Relaxed structures: Fd-3m CoAl2O4(111) on P63/mmc MoSe2(0001)

2 cells of CoAl2O4(111) on 6 of MoSe2(0001), with [10-1] along [1-100]; the film is strained by +0.5% and +0.5% in the plane and −0.2% along its normal. The learned potential PET-MAD placed the film on the substrate, for up to three pairs of terminations. DFT then relaxed up to 6 Å on each side of the interface, with the rest of the substrate held and the rest of the film rigid, and the same atoms of each slab alone.

The interface (32 Al, 16 Co, 24 Mo, 64 O and 48 Se atoms), relaxed in r2SCAN+rVV10:
184
Lattice="0 5.733 0 -9.9299 0 0 0 0 60.48" pbc="T T F"
Se -8.27 0.955 7.452
Se -4.96 0.955 7.452
Se -1.65 0.955 7.452
Se -9.925 3.822 7.452
Se -6.615 3.822 7.452
Se -3.305 3.822 7.452
Mo -9.927 1.91 9.106
Mo -6.617 1.91 9.106
Mo -3.307 1.91 9.106
Mo -8.272 4.777 9.106
Mo -4.962 4.777 9.106
Mo -1.652 4.777 9.106
Se -8.273 0.954 10.755
Se -4.963 0.954 10.755
Se -1.653 0.954 10.755
Se -9.928 3.821 10.755
Se -6.617 3.821 10.755
Se -3.308 3.821 10.755
Se -6.62 1.911 14.04
Se -3.31 1.911 14.04
Se 0 1.911 14.04
Se -8.275 4.777 14.04
Se -4.965 4.777 14.04
Se -1.655 4.777 14.04
Mo -8.275 0.956 15.699
Mo -4.965 0.956 15.699
Mo -1.655 0.956 15.699
Mo -6.62 3.822 15.699
Mo -3.31 3.822 15.699
Mo 0 3.822 15.699
Se -6.62 1.911 17.358
Se -3.31 1.911 17.358
Se 0 1.911 17.358
Se -8.275 4.777 17.358
Se -4.965 4.777 17.358
Se -1.655 4.777 17.358
Se -8.275 0.956 20.603
Se -4.965 0.956 20.603
Se -1.655 0.956 20.603
Se -6.62 3.822 20.603
Se -3.31 3.822 20.603
Se 0 3.822 20.603
Mo -6.62 1.911 22.262
Mo -3.31 1.911 22.262
Mo 0 1.911 22.262
Mo -8.275 4.777 22.262
Mo -4.965 4.777 22.262
Mo -1.655 4.777 22.262
Se -8.275 0.956 23.921
Se -4.965 0.956 23.921
Se -1.655 0.956 23.921
Se -6.62 3.822 23.921
Se -3.31 3.822 23.921
Se 0 3.822 23.921
Se -9.883 0.003 27.176
Se -3.243 0.001 27.18
Se -8.237 2.847 27.179
Se -4.909 2.859 27.171
Se -1.599 2.85 27.192
Se -6.581 5.73 27.161
Mo -6.569 1.905 28.826
Mo -3.26 1.911 28.845
Mo -8.236 4.765 28.816
Mo -4.918 4.783 28.809
Mo -1.585 4.761 28.832
Mo -9.881 1.898 28.857
Se -8.21 2.86 30.496
Se -4.921 2.896 30.464
Se -1.614 2.863 30.526
Se -9.869 5.715 30.5
Se -6.591 5.714 30.458
Se -3.236 5.706 30.462
O -4.883 0.979 32.353
Al -3.87 0.308 33.545
Co -6.312 1.462 33.467
Co -1.974 3.105 33.93
O -3.034 4.67 34.391
O -2.93 1.504 34.542
O -7.771 1.795 34.638
O -0.259 3.105 34.643
O -0.384 0.163 34.691
O -5.211 0.217 34.769
O -5.385 2.971 34.769
Al -9.418 1.612 35.424
Al -1.968 0.264 35.654
Al -9.668 4.491 35.699
Al -4.563 4.457 35.657
Al -4.492 1.621 35.79
Al -6.916 2.859 35.823
O -8.573 3.207 36.532
O -3.599 0.179 36.621
O -8.825 0.202 36.713
O -1.062 1.504 36.762
O -3.837 3.082 36.774
O -6.065 4.286 36.794
O -1.152 4.706 36.829
O -5.999 1.744 36.943
Co -7.019 0.136 37.423
Co -1.991 3.059 37.433
Al -0.324 0.272 37.988
Al -5.277 3.1 38.053
Co -8.592 3.122 38.539
Co -3.612 0.241 38.581
O -1.782 0.266 39.241
O -9.516 1.521 39.239
O -4.531 1.843 39.246
O -6.747 3.132 39.241
O -4.551 4.387 39.239
O -9.496 4.709 39.246
O -6.931 0.261 39.376
O -1.967 3.127 39.376
Al -8.586 0.256 40.338
Al -6.104 1.688 40.337
Al -1.14 1.688 40.336
Al -3.622 3.123 40.338
Al -6.105 4.554 40.336
Al -1.139 4.555 40.337
O -0.312 0.25 41.297
O -5.277 3.116 41.297
O -5.463 0.245 41.432
O -7.674 1.534 41.43
O -2.692 1.855 41.436
O -0.498 3.111 41.432
O -2.709 4.401 41.43
O -7.657 4.722 41.436
Co -3.622 0.261 42.077
Co -8.587 3.128 42.077
Al -6.931 0.255 42.662
Al -1.966 3.121 42.662
Co -0.312 0.249 43.247
Co -5.277 3.115 43.247
O -8.402 0.266 43.891
O -6.206 1.521 43.889
O -1.222 1.843 43.896
O -3.437 3.132 43.891
O -1.241 4.387 43.889
O -6.186 4.709 43.896
O -3.622 0.261 44.027
O -8.586 3.127 44.027
Al -5.277 0.256 44.988
Al -7.76 1.688 44.986
Al -2.794 1.688 44.987
Al -0.311 3.123 44.988
Al -7.759 4.555 44.987
Al -2.795 4.554 44.986
O -6.932 0.25 45.948
O -1.967 3.116 45.948
O -2.153 0.245 46.083
O -4.364 1.534 46.08
O -9.312 1.855 46.087
O -7.118 3.111 46.083
O -9.329 4.401 46.08
O -4.348 4.722 46.087
Co -5.284 3.124 46.73
Co -0.31 0.27 46.779
Al -3.619 0.246 47.266
Al -8.573 3.155 47.339
Co -6.914 0.21 47.872
Co -1.891 3.026 47.904
O -2.894 4.63 48.382
O -5.082 0.234 48.529
O -2.832 1.442 48.491
O -7.752 1.844 48.506
O -0.091 3.089 48.608
O -7.833 4.396 48.56
O -5.312 3.077 48.676
O -0.35 0.349 48.793
Al -2.009 0.021 49.523
Al -4.398 4.511 49.523
Al -9.185 1.65 49.619
Al -4.332 1.619 49.626
Al -6.928 3.15 49.673
Al -9.438 4.502 49.91
O -3.544 0.162 50.523
O -3.669 3.086 50.504
O -8.532 3.059 50.621
O -8.688 0.266 50.691
O -1.158 4.693 50.727
O -5.938 4.382 50.789
O -5.862 1.854 50.919
Co -6.891 0.275 51.093
Al -4.942 3.196 51.774
Co -2.531 4.24 51.928
O -3.961 3.766 53.038

The strained slab of Fd-3m CoAl2O4(111) alone (32 Al, 16 Co and 64 O atoms), relaxed in r2SCAN+rVV10:
112
Lattice="0 5.733 0 -9.9299 0 0 0 0 34.56" pbc="T T F"
O -4.884 0.873 6.887
Co -6.262 1.429 8.032
Al -3.909 0.311 8.153
Co -1.998 3.12 8.748
O -3.038 4.693 9.022
O -2.942 1.494 9.165
O -7.744 1.788 9.231
O -0.378 0.158 9.317
O -0.236 3.1 9.266
O -5.219 0.222 9.4
O -5.364 2.979 9.391
Al -9.386 1.6 10.03
Al -1.967 0.261 10.278
Al -9.651 4.49 10.327
Al -4.568 4.465 10.291
Al -4.493 1.62 10.417
Al -6.902 2.852 10.419
O -8.557 3.197 11.144
O -3.598 0.178 11.25
O -8.816 0.2 11.332
O -1.062 1.499 11.382
O -3.833 3.082 11.401
O -6.064 4.283 11.417
O -1.144 4.7 11.448
O -5.997 1.744 11.561
Co -7.01 0.135 12.043
Co -1.987 3.054 12.055
Al -0.321 0.27 12.608
Al -5.276 3.095 12.673
Co -3.608 0.234 13.206
Co -8.586 3.115 13.154
O -1.777 0.259 13.86
O -9.511 1.514 13.857
O -4.527 1.836 13.864
O -6.742 3.125 13.86
O -4.546 4.38 13.857
O -9.492 4.702 13.864
O -6.927 0.254 13.995
O -1.962 3.12 13.995
Al -8.582 0.249 14.957
Al -6.099 1.681 14.955
Al -1.135 1.68 14.955
Al -3.617 3.115 14.957
Al -6.1 4.547 14.955
Al -1.135 4.547 14.955
O -0.307 0.243 15.916
O -5.272 3.109 15.916
O -7.67 1.527 16.049
O -2.705 4.394 16.049
O -5.458 0.238 16.051
O -2.688 1.848 16.055
O -0.493 3.104 16.051
O -7.653 4.715 16.055
Co -3.617 0.254 16.695
Co -8.582 3.121 16.695
Al -6.927 0.247 17.281
Al -1.962 3.114 17.281
Co -0.307 0.241 17.865
Co -5.272 3.108 17.865
O -8.397 0.259 18.51
O -6.201 1.514 18.507
O -1.217 1.836 18.514
O -3.432 3.125 18.51
O -1.236 4.38 18.507
O -6.182 4.702 18.514
O -3.617 0.254 18.645
O -8.582 3.12 18.645
Al -5.272 0.249 19.607
Al -7.755 1.68 19.605
Al -2.789 1.681 19.605
Al -0.307 3.115 19.607
Al -7.755 4.547 19.605
Al -2.79 4.547 19.605
O -6.927 0.243 20.566
O -1.962 3.109 20.566
O -2.148 0.238 20.701
O -4.36 1.527 20.699
O -9.308 1.848 20.705
O -7.113 3.104 20.701
O -9.325 4.394 20.699
O -4.343 4.715 20.705
Co -5.279 3.117 21.349
Co -0.305 0.262 21.398
Al -3.614 0.239 21.885
Al -8.569 3.148 21.958
Co -6.909 0.203 22.491
Co -1.886 3.019 22.523
O -2.89 4.623 23.001
O -5.077 0.227 23.147
O -2.827 1.435 23.11
O -7.747 1.837 23.124
O -0.086 3.082 23.227
O -7.828 4.389 23.179
O -5.308 3.07 23.295
O -0.345 0.342 23.412
Al -2.005 0.014 24.141
Al -4.393 4.504 24.142
Al -9.181 1.643 24.237
Al -4.327 1.612 24.245
Al -6.923 3.142 24.291
Al -9.433 4.495 24.529
O -3.539 0.154 25.142
O -3.664 3.079 25.123
O -8.527 3.052 25.239
O -8.683 0.259 25.31
O -1.153 4.686 25.346
O -5.933 4.375 25.408
O -5.857 1.847 25.538
Co -6.886 0.268 25.712
Al -4.937 3.189 26.392
Co -2.527 4.232 26.546
O -3.956 3.759 27.657

The interface (32 Al, 16 Co, 24 Mo, 64 O and 48 Se atoms), relaxed in r2SCAN+rVV10:
184
Lattice="0 5.733 0 -9.9299 0 0 0 0 60.48" pbc="T T F"
Se -8.27 0.955 7.415
Se -4.96 0.955 7.415
Se -1.65 0.955 7.415
Se -9.925 3.822 7.415
Se -6.615 3.822 7.415
Se -3.305 3.822 7.415
Mo -9.927 1.91 9.07
Mo -6.617 1.91 9.07
Mo -3.307 1.91 9.07
Mo -8.272 4.777 9.07
Mo -4.962 4.777 9.07
Mo -1.652 4.777 9.07
Se -8.273 0.954 10.719
Se -4.963 0.954 10.719
Se -1.653 0.954 10.719
Se -9.928 3.821 10.719
Se -6.617 3.821 10.719
Se -3.308 3.821 10.719
Se -6.62 1.911 14.004
Se -3.31 1.911 14.004
Se 0 1.911 14.004
Se -8.275 4.777 14.004
Se -4.965 4.777 14.004
Se -1.655 4.777 14.004
Mo -8.275 0.956 15.663
Mo -4.965 0.956 15.663
Mo -1.655 0.956 15.663
Mo -6.62 3.822 15.663
Mo -3.31 3.822 15.663
Mo 0 3.822 15.663
Se -6.62 1.911 17.322
Se -3.31 1.911 17.322
Se 0 1.911 17.322
Se -8.275 4.777 17.322
Se -4.965 4.777 17.322
Se -1.655 4.777 17.322
Se -8.275 0.956 20.567
Se -4.965 0.956 20.567
Se -1.655 0.956 20.567
Se -6.62 3.822 20.567
Se -3.31 3.822 20.567
Se 0 3.822 20.567
Mo -6.62 1.911 22.226
Mo -3.31 1.911 22.226
Mo 0 1.911 22.226
Mo -8.275 4.777 22.226
Mo -4.965 4.777 22.226
Mo -1.655 4.777 22.226
Se -8.275 0.956 23.885
Se -4.965 0.956 23.885
Se -1.655 0.956 23.885
Se -6.62 3.822 23.885
Se -3.31 3.822 23.885
Se 0 3.822 23.885
Se -6.608 1.91 27.175
Se -3.299 1.901 27.194
Se -0.006 1.897 27.18
Se -8.279 4.78 27.164
Se -4.943 4.785 27.184
Se -1.653 4.785 27.177
Mo -8.268 0.955 28.831
Mo -6.618 3.833 28.817
Mo -3.286 3.812 28.838
Mo -0.006 3.814 28.821
Mo -1.65 0.949 28.86
Mo -4.959 0.961 28.852
Se -9.911 1.91 30.501
Se -6.621 1.944 30.471
Se -3.311 1.912 30.529
Se -8.293 4.764 30.463
Se -4.937 4.756 30.471
Se -1.639 4.766 30.504
O -6.603 0.019 32.383
Co -8.031 0.502 33.499
Al -5.596 5.08 33.579
Co -3.698 2.146 33.994
O -4.76 3.709 34.426
O -4.654 0.538 34.579
O -9.491 0.832 34.673
O -1.973 2.142 34.679
O -2.106 4.933 34.728
O -7.107 2.007 34.805
O -6.936 4.986 34.804
Al -1.207 0.648 35.459
Al -6.286 3.495 35.694
Al -1.457 3.528 35.736
Al -3.691 5.034 35.69
Al -6.215 0.656 35.827
Al -8.638 1.896 35.858
O -0.363 2.244 36.57
O -5.321 4.947 36.658
O -0.617 4.972 36.75
O -2.785 0.54 36.797
O -5.559 2.118 36.81
O -7.787 3.323 36.83
O -2.874 3.742 36.864
O -7.721 0.78 36.979
Co -3.713 2.095 37.469
Co -8.74 4.905 37.46
Al -2.047 5.041 38.024
Al -6.999 2.135 38.089
Co -0.385 2.157 38.576
Co -5.335 5.009 38.617
O -1.309 0.556 39.274
O -6.254 0.878 39.281
O -8.47 2.167 39.277
O -6.274 3.423 39.274
O -1.289 3.745 39.281
O -3.505 5.034 39.277
O -3.689 2.163 39.412
O -8.655 5.029 39.412
Al -7.827 0.723 40.373
Al -2.863 0.723 40.372
Al -5.344 2.158 40.374
Al -7.828 3.589 40.372
Al -2.862 3.59 40.373
Al -0.38 5.024 40.374
O -7 2.152 41.333
O -2.035 5.018 41.333
O -9.397 0.569 41.466
O -4.415 0.891 41.472
O -2.221 2.147 41.468
O -4.432 3.436 41.466
O -9.38 3.757 41.472
O -7.186 5.013 41.468
Co -0.38 2.163 42.113
Co -5.345 5.03 42.113
Al -3.689 2.156 42.698
Al -8.654 5.023 42.698
Co -7 2.15 43.282
Co -2.035 5.017 43.282
O -7.929 0.556 43.925
O -2.944 0.878 43.931
O -5.16 2.167 43.927
O -2.964 3.423 43.925
O -7.909 3.745 43.931
O -0.195 5.034 43.927
O -0.38 2.163 44.062
O -5.345 5.029 44.062
Al -9.483 0.723 45.022
Al -4.517 0.723 45.023
Al -2.034 2.158 45.024
Al -9.482 3.59 45.023
Al -4.518 3.589 45.022
Al -6.999 5.024 45.024
O -3.69 2.152 45.983
O -8.655 5.018 45.983
O -6.087 0.569 46.116
O -1.105 0.891 46.122
O -8.841 2.147 46.118
O -1.122 3.436 46.116
O -6.07 3.757 46.122
O -3.876 5.013 46.118
Co -7.007 2.159 46.767
Co -2.033 5.038 46.817
Al -5.342 5.015 47.302
Al -0.366 2.191 47.375
Co -3.614 2.061 47.94
Co -8.637 4.979 47.908
O -4.616 3.665 48.418
O -4.555 0.477 48.528
O -9.475 0.879 48.542
O -1.814 2.124 48.644
O -9.556 3.432 48.595
O -6.805 5.004 48.564
O -7.034 2.111 48.713
O -2.073 5.117 48.83
Al -6.12 3.546 49.559
Al -3.732 4.79 49.558
Al -6.054 0.654 49.664
Al -0.978 0.686 49.654
Al -8.651 2.186 49.707
Al -1.231 3.537 49.947
O -5.392 2.121 50.542
O -5.266 4.93 50.559
O -0.324 2.094 50.658
O -0.481 5.035 50.727
O -7.661 3.418 50.822
O -2.882 3.728 50.763
O -7.586 0.89 50.955
Co -8.613 5.044 51.129
Al -6.666 2.232 51.809
Co -4.259 3.282 51.963
O -5.688 2.808 53.075

The strained slab of Fd-3m CoAl2O4(111) alone (32 Al, 16 Co and 64 O atoms), relaxed in r2SCAN+rVV10:
112
Lattice="0 5.733 0 -9.9299 0 0 0 0 34.56" pbc="T T F"
O -6.609 5.645 6.886
Co -7.987 0.47 8.03
Al -5.635 5.08 8.152
Co -3.724 2.156 8.747
O -4.765 3.728 9.02
O -4.668 0.529 9.164
O -9.471 0.824 9.23
O -1.963 2.136 9.265
O -2.104 4.927 9.315
O -7.091 2.013 9.39
O -6.946 4.99 9.399
Al -1.182 0.636 10.029
Al -6.294 3.501 10.289
Al -1.447 3.526 10.325
Al -3.693 5.03 10.277
Al -6.219 0.655 10.416
Al -8.629 1.887 10.419
O -0.354 2.233 11.143
O -5.324 4.946 11.249
O -0.613 4.969 11.331
O -2.788 0.535 11.381
O -5.559 2.118 11.4
O -7.79 3.319 11.416
O -2.87 3.736 11.447
O -7.724 0.78 11.56
Co -8.736 4.903 12.042
Co -3.713 2.089 12.054
Al -2.047 5.038 12.606
Al -7.002 2.131 12.671
Co -0.383 2.15 13.152
Co -5.335 5.002 13.204
O -1.307 0.549 13.856
O -6.253 0.871 13.863
O -8.469 2.16 13.858
O -6.272 3.415 13.856
O -1.288 3.737 13.863
O -3.504 5.027 13.858
O -3.688 2.155 13.994
O -8.653 5.022 13.994
Al -7.826 0.716 14.954
Al -2.861 0.715 14.953
Al -5.343 2.151 14.956
Al -7.826 3.582 14.953
Al -2.861 3.583 14.954
Al -0.378 5.017 14.956
O -6.998 2.144 15.915
O -2.033 5.011 15.915
O -9.396 0.562 16.047
O -2.22 2.139 16.05
O -4.431 3.429 16.047
O -7.184 5.006 16.05
O -4.414 0.883 16.054
O -9.379 3.75 16.054
Co -0.379 2.156 16.694
Co -5.343 5.022 16.694
Al -3.688 2.149 17.28
Al -8.653 5.016 17.28
Co -6.999 2.143 17.864
Co -2.034 5.01 17.864
O -7.927 0.549 18.506
O -2.943 0.871 18.513
O -5.159 2.16 18.509
O -2.962 3.415 18.506
O -7.908 3.737 18.513
O -0.194 5.027 18.509
O -0.378 2.155 18.644
O -5.343 5.022 18.644
Al -9.481 0.715 19.604
Al -4.516 0.716 19.604
Al -2.033 2.151 19.606
Al -9.481 3.583 19.604
Al -4.516 3.582 19.604
Al -6.998 5.017 19.606
O -3.688 2.144 20.565
O -8.653 5.011 20.565
O -6.086 0.562 20.698
O -1.104 0.883 20.704
O -8.839 2.139 20.7
O -1.121 3.429 20.698
O -6.069 3.75 20.704
O -3.875 5.006 20.7
Co -7.006 2.152 21.348
Co -2.032 5.03 21.398
Al -5.341 5.008 21.884
Al -0.365 2.183 21.957
Co -3.612 2.054 22.522
Co -8.636 4.972 22.489
O -4.614 3.658 22.999
O -4.554 0.47 23.109
O -9.474 0.872 23.124
O -6.804 4.996 23.146
O -1.813 2.117 23.225
O -9.554 3.424 23.177
O -7.032 2.104 23.294
O -2.071 5.11 23.412
Al -6.119 3.539 24.14
Al -3.731 4.782 24.14
Al -6.053 0.647 24.245
Al -0.977 0.678 24.236
Al -8.65 2.178 24.289
Al -1.229 3.53 24.528
O -5.39 2.114 25.123
O -5.265 4.923 25.141
O -0.323 2.086 25.239
O -2.88 3.721 25.345
O -0.48 5.028 25.308
O -7.66 3.411 25.404
O -7.584 0.883 25.537
Co -8.612 5.036 25.71
Al -6.665 2.225 26.391
Co -4.257 3.274 26.544
O -5.687 2.8 27.657
